Relaxed crystal structures

Cs2Au2Se3 (C2/c), relaxed in PBE:
{"group": "C2/c", "cell": {"a": 9.958, "b": 13.537, "c": 7.785, "beta": 93.24}, "sites": [["Cs", "8f", 0.2445, 0.3958, 0.1296], ["Au", "8f", 0.0668, 0.218, 0.4618], ["Se", "4e", 0, 0.0924, 0.25], ["Se", "8f", 0.1094, 0.3435, 0.6834]]}

Cs2SnSe3 (C2/m), relaxed in PBE:
{"group": "C2/m", "cell": {"a": 15.214, "b": 7.644, "c": 12.578, "beta": 135.12}, "sites": [["Sn", "4i", 0.0639, 0, 0.1855], ["Se", "4g", 0, 0.2551, 0], ["Se", "4i", 0.2948, 0, 0.4108], ["Se", "4i", 0.9237, 0, 0.2246], ["Cs", "4i", 0.3696, 0, 0.185], ["Cs", "4i", 0.7849, 0, 0.3707]]}

CsZr2Se4 (P2/m), no spin, relaxed in PBE:
{"group": "P2/m", "cell": {"a": 6.535, "b": 3.853, "c": 8.962, "beta": 90.27}, "sites": [["Zr", "1a", 0, 0, 0], ["Zr", "1e", 0.5, 0.5, 0], ["Cs", "1c", 0, 0, 0.5], ["Se", "2m", 0.3375, 0, 0.1792], ["Se", "2n", 0.8355, 0.5, 0.1801]]}

CsHf2Se4 (P2/m), no spin, relaxed in PBE:
{"group": "P2/m", "cell": {"a": 6.501, "b": 3.83, "c": 8.941, "beta": 90.3}, "sites": [["Hf", "1a", 0, 0, 0], ["Hf", "1e", 0.5, 0.5, 0], ["Cs", "1c", 0, 0, 0.5], ["Se", "2m", 0.3375, 0, 0.1778], ["Se", "2n", 0.8354, 0.5, 0.1785]]}
